Relaxed point defects in Al2CO (R-3m)

Each is one defect in a periodic cell, named by the atoms that it adds and removes. Nearby atoms may have rearranged, and its site needn't be the most stable one. Unless it was free, the lattice is the bulk crystal's, which may come from another functional.

One interstitial Ni atom (Al48C24NiO24, charge +2, atomic moments summing to 1.5 μB), loosely relaxed in r2SCAN:
97
Lattice="-9.1875 -5.3044 0 -9.1875 5.3044 0 3.0625 -3.5363 -9.7519" pbc="T T T"
Al -7.656 -0.892 -9.751
Al -12.263 -3.542 -9.743
Al -9.183 -3.542 -9.744
Al -0.006 -3.528 -9.747
Al 3.054 -3.537 -9.748
O -3.069 -5.305 -8.855
O -4.593 -2.652 -8.945
O -9.179 -5.303 -8.833
O -6.132 -5.315 -8.84
O -13.817 -2.677 -8.823
O -10.724 -2.657 -8.847
O -7.629 -2.674 -8.831
O 1.52 -2.65 -8.834
O -1.536 -2.623 -8.834
O -9.197 0.002 -8.844
O -6.129 -0.012 -8.842
O -3.072 -0.004 -8.843
Al -4.597 -2.653 -7.169
Al -9.161 -5.285 -6.968
Al -6.12 -5.314 -6.973
Al -3.078 -5.316 -6.986
Al -13.794 -2.686 -6.966
Al -10.726 -2.646 -6.984
Al -7.661 -2.638 -6.975
Al -1.531 -2.626 -6.975
Al 1.525 -2.648 -6.972
Al -9.227 0.016 -6.978
Al -6.144 -0.003 -6.977
Al -3.053 -0.001 -6.977
C -7.647 -6.184 -6.171
C -12.25 -3.547 -6.182
C -9.182 -3.52 -6.181
C -6.098 -3.517 -6.192
C -3.092 -3.519 -6.204
C -13.786 -0.926 -6.197
C -10.74 -0.881 -6.177
C -7.701 -0.859 -6.202
C -4.598 -0.92 -6.199
C -1.497 -0.853 -6.193
C -9.205 1.78 -6.179
C -6.14 1.752 -6.171
Ni -4.597 -2.632 -5.011
Al -10.689 -4.378 -4.886
Al -7.663 -4.427 -4.871
Al -15.334 -1.819 -4.879
Al -12.239 -1.822 -4.885
Al -9.25 -1.766 -4.89
Al 0.051 -1.761 -4.881
Al -10.722 0.873 -4.881
Al -7.695 0.923 -4.888
Al -4.595 0.881 -4.874
Al -4.596 -4.807 -4.823
Al -6.48 -1.579 -4.831
Al -2.713 -1.576 -4.822
C -9.174 -5.299 -3.592
C -6.121 -5.341 -3.576
C -13.783 -2.679 -3.597
C -10.722 -2.659 -3.61
C -7.685 -2.643 -3.585
C -1.512 -2.635 -3.58
C -12.26 -0.035 -3.579
C -9.211 0.004 -3.597
C -6.159 -0.003 -3.578
C -3.036 0 -3.577
C -7.66 2.647 -3.607
C -4.596 -2.679 -3.188
Al -6.189 -3.574 -2.764
Al -12.243 -3.539 -2.803
Al -9.202 -3.535 -2.801
Al -16.846 -0.899 -2.803
Al -10.726 -0.903 -2.808
Al -7.707 -0.871 -2.76
Al -4.596 -0.842 -2.782
Al -12.192 1.73 -2.764
Al -9.185 1.771 -2.81
Al -6.135 1.765 -2.811
Al -13.784 -0.939 -2.75
Al -1.49 -0.863 -2.745
O -6.191 -3.579 -0.89
O -12.244 -3.529 -0.93
O -9.202 -3.544 -0.929
O -16.853 -0.893 -0.933
O -13.779 -0.898 -0.908
O -10.718 -0.895 -0.935
O -7.676 -0.905 -0.929
O -1.526 -0.877 -0.906
O -4.595 -0.825 -0.904
O -12.197 1.732 -0.888
O -9.202 1.777 -0.948
O -6.113 1.785 -0.949
Al -4.598 -2.661 -0.061
Al -7.661 2.666 -0.053
Al -10.724 -2.658 -0.007
Al -7.671 -2.667 0.001
Al -9.208 -0.013 -0.045
Al -6.112 -0.002 -0.042
Al -4.593 2.651 -0.007

One interstitial Ni atom (Al48C24NiO24, charge +4), loosely relaxed in r2SCAN:
97
Lattice="-9.1875 -5.3044 0 -9.1875 5.3044 0 3.0625 -3.5363 -9.7519" pbc="T T T"
Al -4.609 -6.202 -9.751
Al -12.261 -3.539 -9.743
Al -9.188 -3.543 -9.745
Al 3.055 -3.533 -9.745
O -4.593 -2.653 -8.984
O -9.179 -5.303 -8.83
O -6.131 -5.308 -8.836
O -3.071 -5.299 -8.848
O -13.81 -2.673 -8.819
O -10.726 -2.655 -8.833
O -7.637 -2.67 -8.837
O -1.536 -2.64 -8.847
O 1.523 -2.648 -8.827
O -9.201 0.004 -8.837
O -6.128 -0.011 -8.847
O -3.072 -0.006 -8.848
Al -4.596 -2.661 -7.24
Al -9.158 -5.278 -6.98
Al -6.111 -5.305 -6.987
Al -3.087 -5.307 -6.996
Al -13.794 -2.678 -6.974
Al -10.733 -2.64 -6.988
Al -7.673 -2.623 -6.997
Al -1.523 -2.62 -7.002
Al 1.528 -2.638 -6.983
Al -9.231 0.028 -6.987
Al -6.16 -0.004 -7.002
Al -3.044 -0.008 -7.001
C -7.638 -6.17 -6.162
C -12.256 -3.561 -6.172
C -9.182 -3.515 -6.17
C -6.09 -3.49 -6.189
C -3.103 -3.494 -6.197
C -13.786 -0.914 -6.182
C -10.748 -0.869 -6.169
C -7.706 -0.857 -6.196
C -4.603 -0.939 -6.216
C -1.495 -0.857 -6.193
C -6.137 1.744 -6.164
C -9.204 1.789 -6.169
Ni -4.601 -2.599 -5.106
Al -10.689 -4.384 -4.876
Al -15.325 -1.816 -4.87
Al -12.245 -1.822 -4.873
Al -9.258 -1.764 -4.879
Al 0.058 -1.758 -4.874
Al -10.711 0.874 -4.857
Al -7.695 0.922 -4.878
Al -4.594 0.885 -4.85
Al -4.594 -4.786 -4.792
Al -7.674 -4.428 -4.845
Al -6.5 -1.585 -4.811
Al -2.695 -1.585 -4.804
C -9.175 -5.305 -3.593
C -6.118 -5.335 -3.565
C -13.778 -2.679 -3.599
C -10.725 -2.664 -3.612
C -7.689 -2.651 -3.574
C -1.508 -2.641 -3.569
C -12.257 -0.029 -3.569
C -9.211 -0.001 -3.598
C -6.154 -0.013 -3.572
C -3.041 -0.011 -3.571
C -7.653 2.647 -3.609
C -4.595 -2.72 -3.324
Al -12.242 -3.548 -2.785
Al -9.208 -3.542 -2.781
Al -16.845 -0.9 -2.786
Al -10.724 -0.91 -2.79
Al -4.596 -0.872 -2.781
Al -9.177 1.767 -2.796
Al -6.13 1.76 -2.8
Al -6.198 -3.575 -2.735
Al -13.78 -0.942 -2.731
Al -7.71 -0.877 -2.746
Al -1.488 -0.866 -2.727
Al -12.182 1.729 -2.735
O -9.209 1.78 -0.954
O -6.103 1.783 -0.957
O -6.171 -3.565 -0.89
O -12.243 -3.534 -0.929
O -9.201 -3.543 -0.925
O -16.85 -0.889 -0.932
O -13.778 -0.894 -0.903
O -10.72 -0.896 -0.935
O -7.676 -0.917 -0.931
O -4.596 -0.864 -0.923
O -1.529 -0.876 -0.901
O -12.218 1.745 -0.89
Al -9.215 -0.015 -0.059
Al -6.108 -0.009 -0.064
Al -7.658 2.67 -0.067
Al -10.725 -2.66 -0.002
Al -4.599 -2.661 -0.021
Al -3.066 0.003 0
Al -10.719 2.647 -0.002
Al -4.591 2.649 -0.012

One interstitial Ni atom (Al48C24NiO24), loosely relaxed in r2SCAN:
97
Lattice="-9.1875 -5.3044 0 -9.1875 5.3044 0 3.0625 -3.5363 -9.7519" pbc="T T T"
Al -4.609 -6.171 -9.708
Al -12.245 -3.555 -9.71
Al -9.196 -3.561 -9.712
Al -3.083 -3.54 -9.718
Al 0.015 -3.538 -9.709
Al -7.646 -0.873 -9.712
O -4.614 -2.625 -8.864
O -9.172 -5.333 -8.83
O -6.165 -5.309 -8.828
O -3.274 -5.182 -8.808
O -10.719 -2.877 -8.827
O -13.836 -2.687 -8.807
O -7.607 -2.692 -8.801
O -1.538 -2.6 -8.801
O 1.538 -2.629 -8.834
O -6.098 -0.009 -8.827
O -3.086 -0.026 -8.827
O -9.002 0.103 -8.824
Al -9.172 -5.297 -6.967
Al -6.135 -5.313 -6.961
Al -3.075 -5.306 -7.003
Al -13.797 -2.682 -6.962
Al -10.723 -2.663 -7.019
Al -7.655 -2.664 -6.952
Al -4.596 -2.652 -7.036
Al 1.524 -2.652 -6.972
Al -1.531 -2.644 -6.952
Al -9.201 0.011 -7.016
Al -6.132 0.002 -6.959
Al -3.068 0.001 -6.96
C -7.659 -6.195 -6.173
C -12.253 -3.536 -6.184
C -9.193 -3.534 -6.179
C -3.07 -3.533 -6.151
C -13.79 -0.928 -6.203
C -10.724 -0.89 -6.221
C -7.692 -0.872 -6.2
C -1.504 -0.858 -6.194
C -9.19 1.771 -6.182
C -6.144 1.766 -6.173
C -6.116 -3.541 -6.143
C -4.601 -0.889 -6.145
Al -4.598 -4.793 -4.874
Al -10.699 -4.374 -4.897
Al -7.676 -4.432 -4.898
Al -15.341 -1.815 -4.882
Al -12.227 -1.813 -4.912
Al -9.247 -1.768 -4.909
Al 0.046 -1.769 -4.882
Al -6.449 -1.585 -4.857
Al -2.748 -1.581 -4.859
Al -10.707 0.863 -4.934
Al -7.693 0.922 -4.896
Al -4.599 0.899 -4.902
Ni -4.595 -2.654 -4.82
C -6.119 -5.355 -3.592
C -9.166 -5.291 -3.592
C -13.787 -2.688 -3.599
C -10.723 -2.657 -3.612
C -7.696 -2.63 -3.596
C -1.498 -2.622 -3.599
C -12.259 -0.054 -3.608
C -9.219 0.012 -3.605
C -6.174 0.013 -3.588
C -3.028 0.014 -3.589
C -7.663 2.647 -3.598
Al -6.204 -3.584 -2.829
Al -12.244 -3.536 -2.804
Al -9.198 -3.526 -2.804
C -4.593 -2.66 -2.817
Al -16.842 -0.895 -2.802
Al -13.782 -0.942 -2.769
Al -10.728 -0.9 -2.814
Al -7.712 -0.864 -2.771
Al -1.49 -0.857 -2.765
Al -4.601 -0.801 -2.824
Al -12.172 1.716 -2.842
Al -9.191 1.775 -2.806
Al -6.141 1.765 -2.801
O -6.253 -3.605 -0.864
O -12.244 -3.538 -0.927
O -9.2 -3.526 -0.927
Al -4.584 -2.664 -0.908
O -13.783 -0.956 -0.939
O -16.843 -0.897 -0.928
O -10.726 -0.897 -0.935
O -7.725 -0.859 -0.942
O -1.474 -0.852 -0.935
O -4.6 -0.744 -0.864
O -12.116 1.685 -0.872
O -9.191 1.778 -0.932
O -6.134 1.771 -0.929
Al -9.182 -5.299 -0.003
Al -10.723 -2.656 -0.006
Al -9.21 -0.001 -0.016
Al -4.597 2.637 -0.003
Al -7.661 2.657 -0.018

One interstitial Ni atom (Al48C24NiO24, charge +1, atomic moments summing to 0.8 μB), loosely relaxed in r2SCAN:
97
Lattice="-9.1875 -5.3044 0 -9.1875 5.3044 0 3.0625 -3.5363 -9.7519" pbc="T T T"
Al -10.721 -6.182 -9.751
Al -12.269 -3.539 -9.741
Al -9.178 -3.537 -9.742
Al -0.006 -3.518 -9.738
O -3.071 -5.308 -8.872
O -10.723 -2.655 -8.862
O -4.595 -2.64 -8.919
O -9.189 0.002 -8.857
O -9.179 -5.298 -8.832
O -6.132 -5.317 -8.845
O -13.828 -2.685 -8.818
O -7.62 -2.676 -8.825
O -1.536 -2.595 -8.822
O 1.518 -2.647 -8.837
O -6.131 -0.009 -8.838
O -3.076 0.005 -8.838
Al -4.601 -2.62 -7.12
Al -9.167 -5.285 -6.963
Al -6.125 -5.313 -6.973
Al -3.069 -5.316 -6.997
Al -13.797 -2.69 -6.963
Al -10.72 -2.64 -6.993
Al -7.65 -2.641 -6.966
Al -1.539 -2.623 -6.965
Al 1.519 -2.646 -6.97
Al -9.221 0.014 -6.983
Al -6.137 0.006 -6.964
Al -3.062 0.009 -6.965
C -7.654 -6.185 -6.177
C -12.243 -3.534 -6.189
C -9.183 -3.518 -6.189
C -6.101 -3.529 -6.19
C -3.09 -3.529 -6.214
C -13.784 -0.93 -6.216
C -10.733 -0.881 -6.184
C -7.695 -0.86 -6.198
C -4.598 -0.89 -6.176
C -1.505 -0.85 -6.185
C -9.207 1.78 -6.188
C -6.148 1.763 -6.173
Ni -4.58 -2.765 -4.951
Al -10.692 -4.38 -4.89
Al -7.652 -4.428 -4.883
Al -15.349 -1.828 -4.886
Al -12.221 -1.828 -4.898
Al -9.236 -1.768 -4.896
Al 0.038 -1.763 -4.884
Al -10.729 0.873 -4.899
Al -7.694 0.916 -4.889
Al -4.599 0.876 -4.886
Al -4.597 -4.866 -4.825
Al -6.417 -1.59 -4.847
Al -2.769 -1.57 -4.835
C -6.121 -5.363 -3.58
C -9.173 -5.303 -3.593
C -13.784 -2.685 -3.6
C -10.715 -2.662 -3.61
C -7.673 -2.649 -3.593
C -1.523 -2.638 -3.591
C -12.258 -0.053 -3.582
C -9.209 0 -3.597
C -6.161 0.008 -3.59
C -3.034 0.015 -3.586
C -7.668 2.642 -3.606
C -4.603 -2.623 -3.06
Al -6.162 -3.587 -2.78
Al -12.239 -3.534 -2.807
Al -9.192 -3.537 -2.81
Al -16.85 -0.905 -2.807
Al -10.72 -0.907 -2.812
Al -7.695 -0.878 -2.773
Al -1.5 -0.867 -2.759
Al -4.595 -0.803 -2.764
Al -12.222 1.726 -2.785
Al -9.196 1.769 -2.818
Al -6.141 1.766 -2.814
Al -13.782 -0.951 -2.746
O -6.22 -3.598 -0.889
O -12.245 -3.519 -0.929
O -9.205 -3.544 -0.932
O -16.857 -0.898 -0.933
O -13.781 -0.903 -0.906
O -10.714 -0.895 -0.934
O -7.677 -0.893 -0.929
O -1.523 -0.872 -0.913
O -4.593 -0.767 -0.88
O -12.17 1.72 -0.888
O -9.196 1.777 -0.948
O -6.121 1.792 -0.944
Al -4.598 -2.655 -0.138
Al -10.723 -2.654 -0.011
Al -7.672 -2.67 -0.003
Al -9.202 -0.008 -0.036
Al -6.118 0.012 -0.019
Al -0.01 -0.002 0.001
Al -10.716 2.644 0
Al -7.664 2.667 -0.048

One interstitial Ni atom (Al48C24NiO24, charge +3, atomic moments summing to 0.8 μB), loosely relaxed in r2SCAN:
97
Lattice="-9.1875 -5.3044 0 -9.1875 5.3044 0 3.0625 -3.5363 -9.7519" pbc="T T T"
Al -12.262 -3.54 -9.742
Al -9.187 -3.539 -9.745
Al -0.004 -3.527 -9.746
Al 3.055 -3.534 -9.747
O -4.596 -2.645 -8.965
O -3.07 -5.305 -8.855
O -9.18 -5.3 -8.831
O -6.133 -5.312 -8.843
O -13.812 -2.674 -8.823
O -10.725 -2.654 -8.839
O -7.636 -2.666 -8.836
O -1.537 -2.624 -8.837
O 1.52 -2.647 -8.83
O -9.197 0.003 -8.839
O -6.128 -0.009 -8.841
O -3.074 -0.002 -8.841
Al -4.604 -2.628 -7.205
Al -9.163 -5.273 -6.974
Al -6.121 -5.306 -6.985
Al -3.085 -5.307 -6.996
Al -13.796 -2.679 -6.972
Al -10.73 -2.635 -6.986
Al -7.664 -2.62 -6.988
Al -1.536 -2.61 -6.987
Al 1.521 -2.635 -6.978
Al -9.229 0.028 -6.981
Al -6.151 0.005 -6.985
Al -3.054 0.006 -6.984
C -7.648 -6.174 -6.167
C -12.251 -3.546 -6.177
C -9.179 -3.51 -6.175
C -6.093 -3.507 -6.2
C -3.102 -3.509 -6.214
C -13.789 -0.922 -6.196
C -10.743 -0.87 -6.171
C -7.702 -0.853 -6.193
C -4.6 -0.92 -6.19
C -1.499 -0.847 -6.188
C -9.211 1.79 -6.173
C -6.143 1.754 -6.169
Ni -4.588 -2.665 -5.063
Al -10.688 -4.384 -4.878
Al -7.665 -4.432 -4.859
Al -15.335 -1.824 -4.876
Al -12.237 -1.829 -4.88
Al -9.25 -1.766 -4.883
Al 0.054 -1.76 -4.877
Al -10.717 0.869 -4.869
Al -7.693 0.918 -4.88
Al -4.594 0.876 -4.862
Al -4.595 -4.828 -4.806
Al -6.466 -1.591 -4.822
Al -2.717 -1.582 -4.813
C -9.172 -5.308 -3.594
C -6.117 -5.349 -3.572
C -13.78 -2.687 -3.599
C -10.72 -2.666 -3.611
C -7.678 -2.653 -3.578
C -1.515 -2.643 -3.574
C -12.259 -0.041 -3.573
C -9.209 -0.005 -3.598
C -6.156 -0.01 -3.576
C -3.035 -0.006 -3.575
C -7.659 2.639 -3.608
C -4.6 -2.668 -3.26
Al -6.179 -3.585 -2.755
Al -12.239 -3.547 -2.793
Al -9.199 -3.544 -2.792
Al -16.845 -0.908 -2.796
Al -10.723 -0.912 -2.798
Al -7.704 -0.881 -2.753
Al -4.592 -0.843 -2.768
Al -12.2 1.725 -2.757
Al -9.184 1.762 -2.803
Al -6.134 1.756 -2.804
Al -13.78 -0.954 -2.736
Al -1.488 -0.871 -2.736
O -9.207 1.78 -0.952
O -6.109 1.786 -0.952
O -6.175 -3.574 -0.895
O -12.244 -3.53 -0.93
O -9.201 -3.545 -0.928
O -16.851 -0.891 -0.935
O -13.779 -0.898 -0.903
O -10.72 -0.894 -0.935
O -7.675 -0.909 -0.928
O -1.527 -0.876 -0.903
O -4.593 -0.836 -0.905
O -12.214 1.741 -0.895
Al -9.212 -0.012 -0.051
Al -7.661 2.671 -0.063
Al -10.724 -2.658 -0.006
Al -7.67 -2.667 -0.003
Al -4.598 -2.658 -0.039
Al -6.111 -0.002 -0.047
Al -10.72 2.648 -0.004
Al -4.593 2.652 -0.006

One interstitial Fe atom (Al48C24FeO24, charge +2), loosely relaxed in r2SCAN:
97
Lattice="-9.1875 -5.3044 0 -9.1875 5.3044 0 3.0625 -3.5363 -9.7519" pbc="T T T"
Al -12.263 -3.543 -9.747
Al -9.182 -3.542 -9.748
Al -0.007 -3.525 -9.748
Al 3.055 -3.538 -9.749
O -3.069 -5.304 -8.858
O -10.725 -2.654 -8.854
O -4.594 -2.65 -8.927
O -9.2 0 -8.855
O -9.179 -5.303 -8.836
O -6.132 -5.312 -8.839
O -13.812 -2.677 -8.83
O -7.629 -2.673 -8.834
O -1.542 -2.626 -8.834
O 1.521 -2.649 -8.836
O -6.125 -0.014 -8.839
O -3.077 -0.007 -8.839
Al -4.6 -2.65 -7.138
Al -9.157 -5.284 -6.972
Al -6.114 -5.309 -6.972
Al -3.083 -5.311 -6.986
Al -13.793 -2.693 -6.971
Al -10.726 -2.647 -6.989
Al -7.652 -2.637 -6.974
Al -1.543 -2.629 -6.971
Al 1.525 -2.649 -6.975
Al -9.23 0.018 -6.987
Al -6.141 -0.013 -6.974
Al -3.059 -0.013 -6.972
C -7.644 -6.181 -6.177
C -12.25 -3.554 -6.187
C -9.179 -3.518 -6.189
C -6.079 -3.506 -6.16
C -3.118 -3.508 -6.167
C -13.785 -0.936 -6.205
C -10.743 -0.877 -6.185
C -7.709 -0.855 -6.208
C -4.601 -0.944 -6.162
C -1.491 -0.851 -6.199
C -6.139 1.746 -6.177
C -9.209 1.782 -6.188
Al -10.687 -4.376 -4.893
Al -7.672 -4.431 -4.874
Fe -4.597 -2.658 -4.878
Al -15.338 -1.823 -4.887
Al -12.232 -1.826 -4.892
Al -9.251 -1.765 -4.898
Al 0.052 -1.76 -4.888
Al -6.492 -1.568 -4.853
Al -10.713 0.87 -4.885
Al -7.698 0.926 -4.896
Al -4.596 0.89 -4.879
Al -4.592 -4.844 -4.837
Al -2.703 -1.564 -4.839
C -9.175 -5.3 -3.595
C -6.121 -5.349 -3.572
C -13.782 -2.678 -3.601
C -10.721 -2.66 -3.62
C -7.688 -2.64 -3.581
C -1.508 -2.631 -3.576
C -12.258 -0.043 -3.573
C -9.211 0.005 -3.602
C -6.163 0.003 -3.576
C -3.032 0.007 -3.573
C -7.661 2.648 -3.618
C -4.594 -2.668 -3.167
Al -6.206 -3.587 -2.78
Al -12.24 -3.532 -2.805
Al -9.205 -3.535 -2.805
Al -16.849 -0.902 -2.806
Al -10.722 -0.908 -2.81
Al -7.708 -0.869 -2.763
Al -4.597 -0.808 -2.788
Al -12.173 1.717 -2.777
Al -9.181 1.772 -2.815
Al -6.139 1.771 -2.815
Al -13.783 -0.943 -2.747
Al -1.49 -0.86 -2.746
O -9.198 1.776 -0.951
O -6.118 1.785 -0.951
O -6.187 -3.575 -0.904
O -12.245 -3.528 -0.932
O -9.203 -3.541 -0.931
O -16.853 -0.898 -0.934
O -13.782 -0.902 -0.907
O -10.715 -0.896 -0.937
O -7.678 -0.9 -0.929
O -1.524 -0.875 -0.905
O -4.599 -0.822 -0.914
O -12.198 1.733 -0.902
Al -4.6 -2.658 -0.066
Al -10.723 -2.657 -0.004
Al -7.671 -2.665 -0.004
Al -9.204 -0.01 -0.041
Al -6.119 0.002 -0.039
Al -10.715 2.644 -0.003
Al -7.661 2.662 -0.046
Al -4.595 2.651 -0.006

One interstitial Fe atom (Al48C24FeO24, charge +4, atomic moments summing to 1.8 μB), relaxed in r2SCAN:
97
Lattice="-9.1875 -5.3044 0 -9.1875 5.3044 0 3.0625 -3.5363 -9.7519" pbc="T T T"
Al -12.269 -3.542 -9.749
Al -9.199 -3.549 -9.75
Al 3.049 -3.535 -9.747
O -4.601 -2.656 -9.007
O -3.071 -5.307 -8.855
O -9.191 -5.312 -8.832
O -6.144 -5.314 -8.839
O -13.812 -2.671 -8.826
O -10.736 -2.657 -8.84
O -7.653 -2.674 -8.845
O -1.543 -2.651 -8.849
O 1.515 -2.653 -8.827
O -9.208 -0.006 -8.845
O -6.134 -0.012 -8.847
O -3.086 -0.009 -8.847
Al -4.607 -2.65 -7.275
Al -9.17 -5.287 -6.983
Al -6.13 -5.31 -6.992
Al -3.085 -5.311 -7.004
Al -13.801 -2.685 -6.977
Al -10.739 -2.65 -6.991
Al -7.681 -2.64 -7.004
Al -1.535 -2.636 -7.005
Al 1.518 -2.647 -6.981
Al -9.237 0.016 -6.993
Al -6.157 -0.002 -7.004
Al -3.062 -0.006 -7.003
C -7.649 -6.177 -6.165
C -12.264 -3.565 -6.175
C -9.186 -3.523 -6.176
C -6.068 -3.483 -6.175
C -3.143 -3.487 -6.177
C -4.61 -0.976 -6.187
C -13.793 -0.913 -6.207
C -10.754 -0.876 -6.174
C -7.703 -0.871 -6.216
C -1.514 -0.87 -6.212
C -6.144 1.739 -6.167
C -9.22 1.778 -6.174
Fe -4.609 -2.649 -5.111
Al -10.694 -4.38 -4.869
Al -15.349 -1.834 -4.863
Al -12.239 -1.841 -4.867
Al -9.272 -1.778 -4.875
Al 0.056 -1.77 -4.869
Al -7.707 0.925 -4.873
Al -4.601 -4.865 -4.774
Al -7.686 -4.438 -4.839
Al -6.53 -1.564 -4.799
Al -2.682 -1.565 -4.792
Al -10.715 0.859 -4.845
Al -4.601 0.887 -4.845
C -6.126 -5.358 -3.558
C -9.177 -5.306 -3.598
C -13.787 -2.693 -3.604
C -10.732 -2.671 -3.613
C -7.701 -2.65 -3.57
C -1.513 -2.639 -3.565
C -12.268 -0.054 -3.559
C -9.225 -0.004 -3.601
C -6.174 -0.008 -3.565
C -3.038 -0.005 -3.566
C -7.667 2.637 -3.61
C -4.601 -2.7 -3.342
Al -6.199 -3.585 -2.764
Al -12.247 -3.546 -2.783
Al -9.217 -3.544 -2.782
Al -16.855 -0.911 -2.789
Al -10.733 -0.921 -2.79
Al -4.603 -0.854 -2.794
Al -12.195 1.718 -2.761
Al -9.188 1.763 -2.796
Al -6.143 1.761 -2.798
Al -13.791 -0.969 -2.719
Al -7.73 -0.875 -2.74
Al -1.485 -0.863 -2.723
O -9.22 1.777 -0.954
O -6.111 1.781 -0.956
O -6.173 -3.568 -0.91
O -12.251 -3.539 -0.927
O -9.21 -3.548 -0.925
O -16.86 -0.891 -0.935
O -13.788 -0.904 -0.896
O -10.731 -0.904 -0.936
O -7.686 -0.922 -0.927
O -4.6 -0.867 -0.936
O -1.534 -0.879 -0.899
O -12.232 1.74 -0.908
Al -9.23 -0.023 -0.063
Al -6.11 -0.019 -0.071
Al -7.669 2.674 -0.073
Al -10.734 -2.666 -0.003
Al -7.678 -2.671 -0.006
Al -4.605 -2.666 -0.036
Al -3.071 -0.003 -0.004
Al -10.729 2.642 -0.01
Al -4.601 2.641 -0.01

One interstitial Fe atom (Al48C24FeO24, atomic moments summing to 1.8 μB), loosely relaxed in r2SCAN:
97
Lattice="-9.1875 -5.3044 0 -9.1875 5.3044 0 3.0625 -3.5363 -9.7519" pbc="T T T"
Al -4.615 -6.176 -9.712
Al -12.252 -3.559 -9.714
Al -9.192 -3.562 -9.715
Al -3.086 -3.533 -9.718
Al 0.014 -3.53 -9.714
Al -7.642 -0.876 -9.716
O -4.611 -2.629 -8.851
O -9.172 -5.329 -8.834
O -6.162 -5.311 -8.833
O -3.248 -5.199 -8.829
O -10.721 -2.853 -8.842
O -13.839 -2.69 -8.809
O -7.606 -2.693 -8.806
O -1.537 -2.596 -8.806
O 1.536 -2.631 -8.837
O -6.1 -0.009 -8.833
O -3.085 -0.024 -8.832
O -9.024 0.093 -8.841
Al -9.168 -5.293 -6.971
Al -6.137 -5.311 -6.967
Al -3.072 -5.305 -7.013
Al -13.799 -2.688 -6.965
Al -10.724 -2.659 -7.025
Al -7.653 -2.667 -6.958
Al -4.597 -2.654 -7.004
Al 1.525 -2.652 -6.975
Al -1.534 -2.645 -6.957
Al -9.207 0.012 -7.024
Al -6.128 0.001 -6.966
Al -3.072 0.002 -6.966
C -7.661 -6.195 -6.177
C -12.251 -3.535 -6.189
C -9.195 -3.531 -6.188
C -13.789 -0.932 -6.218
C -10.726 -0.889 -6.223
C -7.697 -0.868 -6.216
C -1.501 -0.853 -6.205
C -9.191 1.771 -6.189
C -6.146 1.762 -6.175
C -6.115 -3.541 -6.138
C -3.072 -3.535 -6.147
C -4.599 -0.892 -6.14
Al -4.592 -4.811 -4.895
Al -10.698 -4.37 -4.903
Al -7.675 -4.43 -4.903
Al -15.344 -1.816 -4.888
Al -12.225 -1.812 -4.917
Al -9.247 -1.768 -4.917
Al 0.045 -1.771 -4.886
Al -6.463 -1.578 -4.882
Al -2.734 -1.574 -4.878
Al -10.708 0.866 -4.934
Al -7.694 0.922 -4.9
Al -4.599 0.896 -4.905
Fe -4.597 -2.657 -4.658
C -6.123 -5.358 -3.591
C -9.166 -5.292 -3.598
C -13.789 -2.686 -3.604
C -10.722 -2.654 -3.62
C -7.7 -2.631 -3.596
C -1.494 -2.622 -3.596
C -12.257 -0.056 -3.604
C -9.218 0.009 -3.611
C -6.176 0.014 -3.589
C -3.024 0.018 -3.588
C -7.664 2.647 -3.605
Al -6.218 -3.591 -2.815
Al -12.243 -3.531 -2.811
Al -9.203 -3.528 -2.809
C -4.593 -2.66 -2.751
Al -16.846 -0.9 -2.805
Al -13.782 -0.942 -2.773
Al -10.725 -0.901 -2.815
Al -7.711 -0.865 -2.774
Al -1.489 -0.857 -2.767
Al -4.6 -0.785 -2.812
Al -12.157 1.71 -2.827
Al -9.187 1.771 -2.81
Al -6.143 1.767 -2.807
O -6.263 -3.612 -0.865
O -12.243 -3.533 -0.933
O -9.204 -3.528 -0.932
O -13.784 -0.954 -0.94
O -16.846 -0.902 -0.93
O -10.723 -0.9 -0.936
O -7.722 -0.86 -0.942
O -1.476 -0.854 -0.936
O -4.601 -0.732 -0.867
O -12.109 1.682 -0.872
O -9.186 1.775 -0.935
O -6.136 1.773 -0.933
Al -4.587 -2.662 -0.819
Al -9.183 -5.301 -0.007
Al -10.724 -2.656 -0.009
Al -9.204 -0.001 -0.014
Al -4.598 2.639 -0.006
Al -7.66 2.651 -0.015
